Relaxed structures: amorphous SiO2/HfO2 with an oxide layer of 50% P and 50% Sc

Each slab has the added oxide between SiO2 below and HfO2 above. Learned potentials melted, quenched and relaxed it. DFT then relaxed only its middle, for up to 12 steps.

A slab (Hf24O112P4Sc4Si24), relaxed in r2SCAN:
168
Lattice="10.5 0 0 0 10.5 0 0 0 30" pbc="T T F"
O 9.89 1.242 5.447
O 2.17 0.05 5.488
O 4.675 0.869 5.513
O 7.197 1.579 5.69
O 4.207 8.718 5.849
O 5.341 3.475 5.968
Si 0.76 0.581 6.14
Si 3.661 10.243 6.118
Si 5.706 1.906 6.233
O 4.379 6.017 6.227
O 2.787 3.875 6.329
Si 8.631 1.666 6.44
Si 4.265 4.461 6.682
Si 4.683 7.5 6.84
O 0.191 9.733 6.847
O 8.65 3.185 7.029
O 0.354 4.46 6.998
O 1.183 1.843 7.066
O 6.298 7.531 7.101
Si 1.56 3.396 7.277
O 8.454 5.859 7.404
Si 9.352 4.511 7.633
O 8.646 0.603 7.683
O 3.704 10.429 7.743
O 5.608 1.663 7.85
Si 7.62 7.162 7.988
O 8.622 8.437 7.985
Si 9.533 9.768 7.99
O 3.813 7.754 8.196
O 4.452 4.374 8.306
Si 4.726 0.668 8.773
O 2.054 3.38 8.822
O 9.582 4.357 9.229
Si 3.239 4.349 9.409
O 6.908 6.823 9.445
O 10.268 9.899 9.432
O 2.551 5.817 9.514
Si 3.097 7.33 9.543
O 5.788 10.218 9.585
O 1.857 8.3 9.797
O 3.82 1.347 9.957
O 4.338 7.495 10.546
Si 0.852 9.356 10.493
Si 5.916 7.123 10.709
O 3.939 4.04 10.835
Si 9.54 4.555 10.813
O 1.787 0.041 11.084
O 10.065 6.09 11.065
O 7.945 4.579 11.227
Si 5.92 9.906 11.194
Si 3.27 0.615 11.303
O 6.527 8.432 11.434
O 10.351 3.481 11.646
O 5.727 5.894 11.731
O 0.111 8.592 11.706
O 4.387 10.031 11.738
O 6.89 0.395 11.994
Si 4.695 4.69 12.122
Si 0.09 7.062 12.211
O 3.169 1.616 12.61
Si 7.415 4.001 12.629
O 1.608 6.71 12.693
O 8.083 2.562 12.768
O 5.82 3.722 12.787
O 9.487 0.61 13.081
Si 7.96 0.967 13.056
O 3.575 5.057 13.208
Sc 10.248 2.651 13.467
O 9.687 6.993 13.556
Si 2.083 5.486 13.711
O 8.184 4.788 13.837
P 2.676 1.206 14.043
O 1.028 4.35 13.973
O 1.248 1.532 14.239
O 2.961 10.243 14.334
O 7.229 0.967 14.571
Si 8.894 6.029 14.573
O 3.574 2.171 14.926
O 7.59 6.988 14.957
O 2.381 6.446 15.051
Sc 2.034 8.559 15.056
O 9.181 2.397 15.36
O 5.176 7.011 15.601
P 8.103 1.442 15.8
O 9.7 5.736 15.916
P 6.587 6.877 16.117
O 0.536 8.818 16.27
O 8.63 0.123 16.385
P 3.489 2.651 16.448
O 3.655 4.184 16.402
Hf 3.55 6.253 16.71
O 3.046 8.316 16.717
O 7.197 2.06 16.877
O 6.713 5.572 16.907
O 2.084 2.337 16.978
O 7.006 8.069 17.029
O 4.519 1.842 17.174
Sc 9.206 8.995 17.191
Sc 10.492 5.402 17.655
O 2.01 6.363 17.986
Hf 1.573 8.545 18.123
O 10.215 7.418 18.35
O 0.083 3.368 18.465
O 4.823 6.807 18.489
O 10.448 10.302 18.483
O 2.468 10.418 18.454
Hf 1.142 1.55 18.61
Hf 6.175 1.853 18.638
O 5.071 3.711 18.684
O 5.35 10.32 18.702
O 8.738 5.285 18.752
Hf 6.541 5.157 18.944
Hf 6.209 8.488 18.958
O 8.167 8.955 19.13
O 7.766 1.019 19.536
O 7.336 3.444 19.635
O 7.129 6.86 19.905
O 2.605 8.434 19.932
O 2.56 1.888 19.962
Hf 9.303 3.558 20.013
Hf 3.775 10.411 20.006
Hf 9.154 6.991 20.078
Hf 9.226 10.425 20.144
Hf 3.803 3.492 20.224
O 2.591 5.035 20.214
Hf 3.592 6.707 20.207
O 5.037 1.668 20.542
O 10.339 1.691 20.493
O 5.054 8.665 20.628
O 5.155 5.236 20.671
O 10.197 5.257 20.686
O 10.211 8.647 20.714
O 3.881 3.43 22.274
O 9.132 3.424 22.27
O 3.873 6.939 22.278
O 9.125 6.934 22.271
O 3.872 10.437 22.275
O 9.122 10.434 22.269
O 1.159 3.431 22.462
O 6.408 3.432 22.462
O 1.152 6.933 22.47
O 6.4 6.934 22.472
O 1.15 10.434 22.469
O 6.399 10.433 22.471
Hf 0.037 1.683 22.755
Hf 5.287 1.684 22.758
Hf 0.043 5.179 22.753
Hf 5.292 5.181 22.759
Hf 0.036 8.684 22.755
Hf 5.285 8.685 22.763
Hf 2.624 3.431 23.857
Hf 7.876 3.428 23.854
Hf 2.622 6.934 23.86
Hf 7.875 6.931 23.856
Hf 2.62 10.435 23.859
Hf 7.872 10.432 23.855
O 3.915 1.684 24.232
O 9.165 1.678 24.228
O 3.919 5.182 24.228
O 9.17 5.178 24.222
O 3.914 8.689 24.235
O 9.166 8.683 24.226
O 1.473 1.687 24.284
O 6.725 1.685 24.283
O 1.479 5.181 24.283
O 6.731 5.18 24.283
O 1.473 8.684 24.283
O 6.726 8.683 24.286

A slab (Hf24O112P4Sc4Si24), relaxed in r2SCAN:
168
Lattice="10.5 0 0 0 10.5 0 0 0 30" pbc="T T F"
O 2.688 8.373 5.479
O 5.634 8.903 5.519
O 8.114 7.74 5.576
O 8.917 5.226 5.811
O 0.233 7.231 5.8
O 9.83 2.774 6.023
O 2.514 5.866 6.149
O 7.098 3.295 6.227
Si 9.237 6.753 6.239
Si 4.132 8.754 6.181
O 1.936 1.716 6.299
Si 1.753 7.309 6.326
Si 7.04 8.724 6.323
O 4.581 2.198 6.488
Si 8.638 3.799 6.524
O 4.945 4.82 6.469
O 7.721 10.191 6.542
O 3.812 10.216 6.788
O 10.269 0.332 6.895
Si 0.407 1.832 6.851
Si 5.612 3.394 6.893
Si 3.354 1.25 7
Si 3.883 5.871 7.044
O 4.424 7.41 7.069
Si 8.854 0.055 7.654
O 6.888 8.104 7.844
O 9.16 6.843 7.862
O 1.863 7.658 7.946
O 8.757 3.938 8.151
O 0.353 2.418 8.389
O 8.46 1.379 8.504
O 5.71 3.415 8.497
O 3.043 1.366 8.568
O 3.432 5.638 8.599
Si 8.254 7.881 8.716
O 9.001 9.326 8.699
Si 9.342 2.672 8.982
Si 2.546 6.866 9.224
O 3.282 8.037 10.007
Si 3.42 1.202 10.099
Si 5.592 3.189 10.081
O 4.396 10.411 10.231
O 1.645 6.003 10.288
O 7.982 7.516 10.27
O 6.755 2.118 10.406
O 4.185 2.547 10.542
O 9.429 3.075 10.534
Si 4.234 8.952 10.908
O 7.378 9.983 10.875
O 2.09 1.094 10.977
O 5.682 4.501 11.058
O 5.589 8.135 11.073
Si 7.158 8.434 11.364
Si 7.121 0.944 11.452
Si 1.859 5.842 11.9
Si 9.386 2.717 12.118
O 3.38 5.26 12.243
O 8.408 1.438 12.264
O 3.538 9.204 12.35
Si 1.415 0.977 12.432
O 1.67 7.375 12.362
O 5.897 0.894 12.511
Si 4.892 4.769 12.473
O 0.295 2.11 12.591
O 0.957 9.905 12.565
O 0.787 5.061 12.777
O 7.443 8.209 12.916
Si 2.088 8.789 12.903
O 8.86 3.925 13.08
O 5.145 3.329 13.36
O 5.775 5.72 13.455
O 2.395 1.205 13.676
Si 5.59 1.805 13.781
Sc 7.21 4.42 14.139
Sc 10.118 5.464 14.319
O 2.272 8.59 14.516
O 7.089 2.185 14.551
Sc 6.75 7.498 14.634
O 4.794 0.921 14.794
O 8.181 5.954 14.754
O 0.163 7.368 15.099
O 4.84 8.154 15.295
Hf 2.213 0.926 15.601
P 1.122 8.438 15.59
O 10.491 3.94 15.702
O 0.647 9.878 15.77
P 7.351 2.296 16.14
O 3.272 2.591 16.17
O 7.097 8.793 16.192
Hf 5.283 9.97 16.159
O 7.054 3.812 16.262
O 8.905 2.105 16.354
O 3.326 10.24 16.536
Sc 3.966 6.847 16.632
O 3.117 4.97 16.742
O 6.579 1.227 16.798
P 10.21 2.971 16.827
O 1.853 7.915 16.855
O 0.782 1.842 16.96
O 5.841 6.4 17.139
P 3.476 3.602 17.28
O 4.877 3.614 17.934
O 5.428 9.609 18.118
O 10.001 3.613 18.168
Hf 6.704 4.88 18.243
Hf 7.03 8.318 18.179
O 2.685 3.059 18.54
O 8.013 6.488 18.636
O 3.554 7.072 18.553
O 8.299 9.726 18.572
O 7.534 3.175 18.762
Hf 1.939 8.297 18.99
Hf 1.703 1.196 19.139
O 3.033 10.173 19.057
O 0.604 9.839 19.236
O 0.585 6.983 19.54
O 10.461 1.615 19.919
O 5.658 4.963 19.945
Hf 8.968 2.987 20.045
O 5.797 8.109 20.039
O 5.228 1.378 20.109
Hf 4.712 9.976 20.073
Hf 9.318 10.244 20.14
Hf 4.269 3.144 20.173
Hf 9.321 6.649 20.22
Hf 4.422 6.562 20.301
O 8.127 1.299 20.738
O 2.731 1.729 20.709
O 3.208 4.886 20.724
O 8.592 4.852 20.724
O 3.098 8.271 20.725
O 8.562 8.387 20.747
O 4.265 3.132 22.349
O 4.271 6.624 22.349
O 9.52 6.627 22.348
O 9.516 3.124 22.351
O 4.27 10.122 22.352
O 9.519 10.124 22.351
O 1.74 3.125 22.546
O 6.99 3.126 22.545
O 1.746 6.627 22.541
O 6.995 6.627 22.548
O 1.743 10.126 22.546
O 6.993 10.125 22.543
Hf 2.856 1.376 22.835
Hf 8.107 1.376 22.835
Hf 2.859 4.877 22.833
Hf 8.107 4.876 22.834
Hf 2.862 8.377 22.835
Hf 8.112 8.376 22.836
Hf 0.27 3.124 23.935
Hf 5.52 3.126 23.933
Hf 0.277 6.625 23.93
Hf 5.524 6.625 23.935
Hf 0.274 10.123 23.934
Hf 5.527 10.124 23.933
O 4.23 1.381 24.304
O 9.479 1.376 24.308
O 4.227 4.879 24.309
O 9.48 4.879 24.305
O 4.235 8.375 24.309
O 9.486 8.377 24.308
O 1.42 1.375 24.362
O 6.67 1.374 24.358
O 1.421 4.876 24.356
O 6.669 4.874 24.359
O 1.427 8.374 24.358
O 6.676 8.377 24.36

A slab (Hf24O112P4Sc4Si24), relaxed in r2SCAN:
168
Lattice="10.5 0 0 0 10.5 0 0 0 30" pbc="T T F"
O 8.064 9.692 5.327
O 6.904 7.275 5.569
O 8.141 2.042 5.769
O 1.685 6.778 5.838
O 9.667 7.594 5.843
O 1.143 9.414 5.832
O 4.306 6.373 5.965
Si 8.178 8.204 6.033
O 1.596 1.596 6.146
O 2.412 4.269 6.206
Si 8.206 0.493 6.322
Si 0.683 7.931 6.366
O 10.346 3.455 6.521
Si 2.838 5.842 6.492
Si 5.647 7.048 6.621
Si 0.858 0.258 6.714
O 9.749 0.4 6.836
Si 1.409 3.101 6.779
Si 8.802 3.103 6.845
O 8.108 4.556 7.02
O 6.993 0.261 7.417
O 5.395 8.51 7.35
O 7.948 8.412 7.653
O 6.148 6.028 7.769
O 0.767 7.976 7.997
O 2.857 6.079 8.086
Si 6.639 9.309 8.086
O 8.52 2.298 8.242
O 1.36 10.481 8.237
Si 7.375 5.182 8.337
O 1.627 2.932 8.366
Si 0.899 9.18 9.087
O 6.852 3.969 9.271
O 8.38 6.048 9.291
Si 7.717 2.631 9.6
Si 3.293 5.711 9.621
O 6.384 9.364 9.647
O 9.907 9.537 9.681
Si 2.112 2.955 9.912
O 3.199 4.141 9.9
O 6.709 1.466 10.034
O 4.81 6.157 9.972
O 2.978 1.641 10.362
O 1.884 9.007 10.358
O 8.814 2.777 10.737
Si 6.55 0.04 10.751
O 0.876 3.276 10.927
O 2.38 6.347 10.854
Si 8.51 6.277 10.905
Si 9.322 9.292 11.175
O 9.169 7.694 11.329
Si 5.486 5.864 11.429
O 5.096 0.107 11.466
O 9.486 5.148 11.528
O 7.003 6.388 11.514
O 7.944 10.107 11.518
Si 9.904 3.556 11.636
Si 3.767 1.049 11.669
O 5.511 4.288 11.717
Si 1.643 9.439 11.912
O 0.068 9.74 12.156
O 2.635 0.103 12.375
Si 2.852 6.663 12.38
O 4.471 6.696 12.437
O 4.211 2.232 12.649
O 2.056 8.095 12.806
Si 5.436 3.282 13
O 9.788 3.028 13.134
O 6.84 2.557 13.267
O 2.265 5.836 13.652
O 4.86 4.23 14.169
Sc 8.42 2.446 14.454
Sc 1.065 7.386 14.654
O 10.219 5.944 14.909
Sc 3.237 4.561 15.043
O 0.127 9.113 14.969
O 2.353 2.586 15.181
O 8.986 0.556 15.267
O 4.847 1.892 15.399
O 3.077 10.308 15.472
Si 3.322 1.385 15.662
O 9.899 3.481 15.838
P 9.937 10.097 15.939
O 7.024 3.067 15.963
O 3.839 6.317 15.974
P 10.38 4.944 16.058
O 1.407 4.72 16.318
P 5.709 2.633 16.521
O 0.581 0.448 16.638
O 1.855 7.704 16.618
Sc 1.078 2.621 16.912
O 4.793 3.756 17.116
P 3.187 7.015 17.121
O 9.318 9.209 17.056
O 2.892 1.434 17.311
O 9.707 5.51 17.288
Hf 2.414 9.931 17.389
O 5.858 1.429 17.48
O 3.939 8.341 17.566
O 3.114 6.147 18.38
Hf 9.814 8.127 18.734
O 0.947 3.412 18.795
O 1.044 9.406 18.826
O 8.732 3.293 19.027
O 5.637 6.509 19.213
O 0.618 6.63 19.188
O 8.492 6.61 19.187
O 6.115 9.957 19.209
Hf 5.016 1.307 19.281
O 6.057 3.12 19.32
Hf 4.688 4.589 19.319
Hf 9.788 4.87 19.334
O 3.479 10.28 19.277
Hf 4.894 8.393 19.495
O 3.59 2.677 19.664
O 8.87 9.009 20.146
Hf 7.59 3.042 20.626
Hf 1.881 3.125 20.555
O 3.188 4.903 20.642
Hf 1.95 6.519 20.641
O 3.286 8.119 20.642
Hf 1.894 9.831 20.641
Hf 7.168 6.38 20.679
Hf 7.463 10.189 20.768
O 8.508 1.296 20.863
O 1.229 1.224 21.01
O 8.509 4.856 21.014
O 5.873 1.215 21.125
O 0.668 4.777 21.085
O 5.91 4.815 21.101
O 6.174 8.236 21.141
O 0.782 8.259 21.214
O 1.917 3.018 22.79
O 7.172 3.015 22.799
O 1.921 6.514 22.79
O 7.172 6.508 22.795
O 1.917 10.011 22.79
O 7.166 10.018 22.797
O 4.642 3.014 22.984
O 9.892 3.018 22.995
O 4.644 6.514 22.992
O 9.893 6.518 22.987
O 4.64 10.017 22.992
O 9.886 10.014 22.982
Hf 0.502 1.264 23.27
Hf 5.757 1.266 23.282
Hf 0.507 4.768 23.276
Hf 5.759 4.763 23.278
Hf 0.506 8.268 23.272
Hf 5.755 8.265 23.278
Hf 3.169 3.014 24.374
Hf 8.42 3.015 24.385
Hf 3.169 6.513 24.378
Hf 8.422 6.514 24.38
Hf 3.166 10.014 24.377
Hf 8.42 10.014 24.379
O 1.87 1.264 24.743
O 1.873 8.266 24.747
O 7.125 8.264 24.749
O 4.311 1.269 24.802
O 7.123 1.268 24.758
O 9.565 1.26 24.798
O 1.871 4.769 24.753
O 4.313 4.76 24.797
O 7.123 4.764 24.756
O 9.567 4.769 24.803
O 4.314 8.264 24.803
O 9.568 8.267 24.8

A slab (Hf24O112P4Sc4Si24), relaxed in r2SCAN:
168
Lattice="10.5 0 0 0 10.5 0 0 0 30" pbc="T T F"
O 3.106 8.949 5.413
O 0.48 10.253 5.442
O 5.95 8.423 5.565
O 4.925 0.256 5.894
O 8.492 9.428 6.001
O 8.967 1.576 6.143
Si 4.584 9.181 6.091
Si 1.683 9.349 6.136
O 7.892 6.78 6.24
Si 9.61 0.079 6.321
Si 7.364 8.308 6.409
O 0.907 7.991 6.53
O 6.48 2.259 6.657
O 8.209 4.13 6.833
O 10.202 5.732 6.952
Si 5.309 1.259 7.098
Si 8.014 2.541 7.065
Si 8.597 5.654 7.184
O 2.145 10.183 7.448
O 3.987 2.076 7.467
Si 0.682 6.831 7.608
O 4.511 8.769 7.685
O 10.131 0.107 7.878
O 2.105 6.207 7.98
O 7.072 8.589 7.992
Si 1.116 0.447 8.442
O 5.833 0.377 8.361
O 1.533 2.036 8.427
O 8.243 2.182 8.637
Si 5.747 9.278 8.631
Si 3.064 2.583 8.665
O 3.358 4.165 8.732
O 8.265 6.064 8.733
O 0.012 7.313 9.013
Si 2.675 5.5 9.3
Si 9.301 6.626 9.88
O 1.167 10.449 9.979
O 3.541 1.922 10.078
O 3.833 6.342 10.085
O 5.507 8.682 10.074
Si 8.329 2.182 10.227
O 1.525 5.282 10.38
O 9.944 2.383 10.454
O 9.438 5.222 10.698
O 7.554 3.457 10.939
O 7.739 0.849 10.954
O 9.039 7.779 11.019
O 5.029 0.241 11.514
Si 3.874 1.395 11.585
Si 4.268 6.378 11.631
Si 5.29 9.154 11.592
Si 1.258 10.423 11.6
Si 8.554 4.404 11.8
Si 0.108 2.547 11.938
Si 1.575 5.067 11.975
O 2.719 0.348 12.071
O 1.452 3.458 12.128
O 0.754 8.947 12.058
O 5.47 5.501 12.159
O 4.327 7.945 12.199
Si 9.692 8.54 12.327
O 6.703 9.13 12.335
Si 7.552 0.019 12.352
O 0.395 1.056 12.389
O 4.259 2.612 12.544
O 2.974 5.755 12.547
O 9.444 3.351 12.709
O 0.438 5.879 12.709
O 8.999 9.938 12.7
O 8.226 5.526 12.926
O 6.928 0.914 13.532
Sc 5.101 4.097 13.559
Si 9.603 6.068 13.616
O 9.5 7.662 13.682
O 6.792 3.262 14.201
Sc 3.439 7.026 14.53
P 6.684 1.848 14.76
O 9.989 5.133 14.864
O 3.33 9.003 14.894
O 4.436 5.291 15.131
O 5.287 1.653 15.31
O 1.799 6.643 15.359
O 7.738 1.451 15.779
O 10.432 2.914 15.936
P 9.853 4.321 16.151
O 7.132 6.61 16.291
O 9.612 7.365 16.437
P 3.508 8.957 16.409
O 8.408 4.316 16.54
O 4.136 7.544 16.588
Sc 9.302 1.323 17.019
O 3.095 3.683 17.043
O 4.287 10.105 16.975
Hf 1.046 6.986 17.102
P 8.196 7.298 17.055
O 2.066 8.891 17.104
O 0.332 4.919 17.201
Hf 4.358 5.239 17.157
O 0.721 0.902 17.346
Sc 4.615 1.615 17.274
O 5.747 3.662 17.409
O 7.824 8.734 17.505
Hf 1.397 2.869 17.675
Hf 7.343 4.454 18.31
O 2.537 6.235 18.323
O 9.304 2.794 18.365
O 8.468 6.398 18.401
O 2.856 1.477 18.456
O 6.051 1.065 18.588
O 5.801 5.808 18.651
O 9.152 0.237 18.772
O 0.153 8.109 18.871
Hf 1.027 9.979 18.861
Hf 7.126 9.811 19.094
O 5.543 8.705 19.402
O 1.195 3.241 19.564
O 7.474 3.268 19.94
O 2.417 9.023 19.875
Hf 9.259 1.807 20.108
O 4.312 3.359 20.123
Hf 2.397 7.111 20.191
Hf 9.321 7.092 20.24
Hf 5.833 2.115 20.345
Hf 2.757 2.189 20.345
Hf 5.994 7.041 20.257
O 7.948 8.493 20.363
O 0.631 0.738 20.527
O 7.592 0.747 20.742
O 4.248 0.834 20.832
O 7.724 5.904 20.761
O 0.653 6.211 20.759
O 4.154 6.337 20.772
O 2.431 1.963 22.398
O 5.932 1.963 22.401
O 9.432 1.964 22.401
O 2.433 7.215 22.407
O 5.932 7.211 22.404
O 9.435 7.215 22.404
O 2.435 4.688 22.596
O 5.934 4.684 22.598
O 9.435 4.688 22.601
O 2.435 9.936 22.599
O 5.935 9.934 22.596
O 9.434 9.936 22.598
Hf 4.186 0.549 22.881
Hf 0.683 0.551 22.882
Hf 7.685 0.55 22.884
Hf 0.685 5.803 22.889
Hf 4.185 5.801 22.887
Hf 7.685 5.8 22.886
Hf 2.434 3.212 23.984
Hf 5.934 3.212 23.987
Hf 9.434 3.212 23.987
Hf 2.433 8.465 23.992
Hf 5.934 8.463 23.988
Hf 9.434 8.464 23.988
O 0.684 1.917 24.354
O 4.184 1.917 24.352
O 7.685 1.917 24.358
O 0.687 4.358 24.411
O 4.184 4.358 24.412
O 7.683 4.358 24.413
O 0.683 7.169 24.363
O 4.186 7.167 24.36
O 7.684 7.168 24.357
O 0.683 9.611 24.411
O 4.185 9.61 24.412
O 7.682 9.609 24.412

A slab (Hf24O112P4Sc4Si24), relaxed in r2SCAN:
168
Lattice="10.5 0 0 0 10.5 0 0 0 29" pbc="T T F"
O 5.563 3.87 5.056
O 8.309 4.967 5.07
O 2.836 3.386 5.29
O 0.028 6.51 5.329
O 0.514 9.245 5.445
O 0.252 3.848 5.553
O 1.137 1.319 5.748
Si 7.028 4.199 5.758
Si 9.777 5.136 5.792
Si 4.324 3.213 5.932
O 6.629 0.207 5.95
O 9.182 0.542 5.969
O 7.637 2.713 5.966
Si 1.472 2.885 6.026
O 4.456 1.588 6.061
O 4.326 9.26 6.109
Si 0.607 7.782 6.159
Si 0.201 0.11 6.28
Si 5.103 0.162 6.502
Si 7.81 1.194 6.466
O 2.194 7.564 6.478
Si 3.623 8.075 7.048
O 6.644 5.121 7.053
O 4.559 6.758 7.262
O 4.365 4.037 7.354
O 9.522 5.233 7.379
O 10.154 7.907 7.483
O 1.792 2.909 7.618
Si 5.218 5.362 7.821
O 0.399 10.289 7.902
O 5.194 0.178 8.11
O 7.838 1.337 8.067
O 3.38 8.829 8.474
Si 10.381 8.952 8.715
O 10.093 2.063 8.871
Si 0.932 2.948 8.991
Si 9.489 5.047 8.98
Si 8.53 2.267 9.217
O 8.332 3.902 9.237
Si 4.354 9.857 9.262
O 0.451 4.444 9.388
O 5.214 5.422 9.426
O 8.91 9.017 9.37
O 9.296 6.415 9.827
O 0.978 8.401 9.759
O 2.803 6.444 10.076
O 3.391 0.26 10.178
O 1.791 2.285 10.156
O 5.362 9.025 10.233
Si 8.801 7.825 10.485
Si 4.129 5.703 10.594
O 8.115 1.753 10.698
O 7.312 7.441 10.905
Si 1.838 7.533 10.86
Si 2.292 1.047 11.035
O 3.721 4.233 11.204
Si 5.902 8.006 11.356
O 1.02 0.2 11.635
O 4.901 6.713 11.644
O 9.519 8.625 11.718
O 0.813 6.746 11.828
O 2.757 8.471 11.794
O 3.209 1.883 12.159
Si 8.419 1.919 12.293
P 3.17 3.43 12.436
Si 10.271 9.916 12.407
O 9.33 3.159 12.7
O 1.753 3.803 12.738
O 9.162 0.531 12.781
O 6.013 8.674 12.818
O 7.022 1.889 13.132
O 4.198 3.707 13.512
Sc 3.786 8.074 13.479
Hf 0.747 7.14 13.773
O 0.147 9.264 13.835
Sc 0.198 3.542 14.043
O 2.603 6.653 13.972
Si 6.415 8.964 14.457
O 5.8 10.469 14.509
Si 6.605 1.353 14.598
O 0.19 5.476 14.651
O 2.8 9.359 14.671
O 5.298 7.921 15.04
O 7.942 9.015 14.959
O 6.238 4.943 15.066
O 0.015 1.911 15.273
O 5.727 2.361 15.482
Hf 4.401 3.954 15.489
Sc 9.552 10.384 15.457
O 7.889 1.21 15.641
O 2.375 3.537 15.556
O 8.087 6.528 15.812
O 1.119 7.884 15.822
P 2.011 9.157 15.969
P 7.168 5.375 16.177
O 3.822 5.727 16.195
Sc 1.64 5.538 16.29
O 1.13 10.369 16.299
Hf 1.258 2.307 16.809
O 7.901 4.175 16.816
Hf 4.504 7.47 17.026
O 3.044 8.957 17.116
O 0.307 4.05 17.167
Hf 7.15 2.193 17.334
O 6.285 5.977 17.336
O 3.261 1.511 17.448
O 6.146 8.702 17.361
Hf 8.182 7.849 17.481
O 9.227 9.641 17.459
O 5.158 3.255 17.671
O 1.964 6.462 17.935
O 6.232 0.773 18.211
O 2.805 3.77 18.194
O 9.407 6.449 18.157
P 3.885 2.667 18.331
O 8.824 2.058 18.427
O 0.934 1.49 18.65
Hf 9.653 4.644 18.777
O 4.436 6.958 18.94
Hf 9.687 0.354 19.222
Hf 6.146 9.585 19.197
O 7.195 7.597 19.278
Hf 2.591 0.361 19.395
Hf 2.711 5.513 19.42
Hf 6.173 5.839 19.483
O 3.944 2.022 19.69
O 7.78 4.58 19.709
O 4.226 9.723 19.805
O 0.909 9.814 19.843
O 0.849 4.661 19.862
O 4.514 4.66 19.923
O 8.002 9.967 19.882
O 2.618 0.57 21.499
O 6.123 0.567 21.498
O 9.622 0.571 21.5
O 2.627 5.82 21.512
O 6.126 5.819 21.512
O 9.629 5.824 21.519
O 2.622 3.293 21.704
O 6.125 3.292 21.701
O 9.625 3.296 21.707
O 2.627 8.54 21.696
O 6.125 8.538 21.697
O 9.626 8.543 21.705
Hf 0.875 4.411 22
Hf 4.375 4.408 21.993
Hf 7.875 4.41 21.998
Hf 0.877 9.658 21.981
Hf 4.376 9.656 21.979
Hf 7.874 9.656 21.983
Hf 2.622 1.818 23.087
Hf 6.123 1.818 23.086
Hf 9.622 1.818 23.088
Hf 2.628 7.074 23.094
Hf 6.126 7.072 23.095
Hf 9.628 7.075 23.101
O 0.87 0.523 23.456
O 4.373 0.525 23.451
O 7.872 0.524 23.455
O 0.873 2.965 23.522
O 4.373 2.966 23.516
O 7.872 2.965 23.52
O 0.883 5.777 23.476
O 4.378 5.777 23.467
O 7.876 5.777 23.473
O 0.88 8.221 23.515
O 4.377 8.222 23.515
O 7.874 8.22 23.516
